Relaxed surfaces of GeMnCoPt (F-43m)

Miller indices refer to the conventional cell with roughly a = 6.0 Å. A slab's termination, or an adsorbate's site, needn't be the most stable one. Unless it was free, the lattice is the bulk crystal's, which may come from another functional.

A (110) slab (4 Co, 4 Ge, 4 Mn and 4 Pt atoms, net moment 23.3 μB), relaxed in r2SCAN:
16
Lattice="4.267 0 0 0 6.0344 0 0 0 20.6805" pbc="T T F"
Mn 0 2.98 7.031
Ge 0 0.019 7.064
Co 2.133 1.412 7.274
Pt 2.133 4.571 7.278
Ge 2.133 3.006 9.23
Co 0 4.565 9.243
Mn 2.133 0.039 9.34
Pt 0 1.511 9.299
Mn 0 3.057 11.34
Co 2.133 1.548 11.437
Pt 2.133 4.528 11.381
Ge 0 6.023 11.451
Pt 0 1.554 13.403
Co 0 4.429 13.406
Ge 2.133 3.036 13.617
Mn 2.133 5.997 13.649

A (110) slab with O added as an adsorbate (8 Co, 8 Ge, 8 Mn, 1 O and 8 Pt atoms, net moment 46.3 μB), relaxed in r2SCAN with the first 16 atoms held:
33
Lattice="4.267 6.0344 0 -4.267 6.0344 0 0 0 20.6805" pbc="T T F"
Ge 0 0.019 5.814
Mn 0 2.98 5.781
Ge 0 6.054 5.814
Mn 0 9.014 5.781
Pt -2.133 4.571 6.028
Pt 2.133 4.571 6.028
Co -2.133 7.446 6.024
Co 2.133 7.446 6.024
Pt 0 1.511 8.049
Co 0 4.565 7.993
Pt 0 7.545 8.049
Ge -2.133 9.04 7.98
Ge 2.133 9.04 7.98
Co 0 10.6 7.993
Mn -2.133 6.074 8.09
Mn 2.133 6.074 8.09
Ge -0.001 0.039 10.131
Mn -0.001 3.131 10.055
Ge -0.001 5.99 10.134
Mn 0 9.018 10.135
Pt -2.196 4.544 10.189
Pt 2.195 4.544 10.189
Co -2.178 7.554 10.202
Co 2.176 7.554 10.202
Pt -0.001 1.826 12.147
Co -0.002 4.516 12.132
Pt -0.002 7.361 12.167
Co -0.001 10.159 12.292
Ge -2.054 8.952 12.353
Ge 2.051 8.951 12.354
Mn -2.344 5.956 12.549
Mn 2.34 5.955 12.549
O -0.001 11.841 13.21

A (110) slab (8 Co, 8 Ge, 8 Mn and 8 Pt atoms, net moment 47 μB), relaxed in r2SCAN with the first 16 atoms held:
32
Lattice="4.267 6.0344 0 -4.267 6.0344 0 0 0 20.6805" pbc="T T F"
Ge 0 0.019 5.814
Mn 0 2.98 5.781
Ge 0 6.054 5.814
Mn 0 9.014 5.781
Pt -2.133 4.571 6.028
Pt 2.133 4.571 6.028
Co -2.133 7.446 6.024
Co 2.133 7.446 6.024
Pt 0 1.511 8.049
Co 0 4.565 7.993
Pt 0 7.545 8.049
Ge -2.133 9.04 7.98
Ge 2.133 9.04 7.98
Co 0 10.6 7.993
Mn -2.133 6.074 8.09
Mn 2.133 6.074 8.09
Mn -0.003 3.057 10.087
Pt -2.135 4.528 10.129
Pt 2.13 4.528 10.129
Mn -0.003 9.094 10.088
Ge -0.003 6.021 10.199
Co -2.137 7.584 10.186
Co 2.133 7.583 10.186
Ge -0.002 12.057 10.196
Pt -0.004 1.554 12.149
Pt -0.003 7.591 12.148
Co -0.003 4.424 12.155
Co -0.003 10.464 12.155
Ge -2.138 3.033 12.358
Ge 2.131 3.032 12.358
Mn -2.136 5.998 12.396
Mn 2.129 5.998 12.396
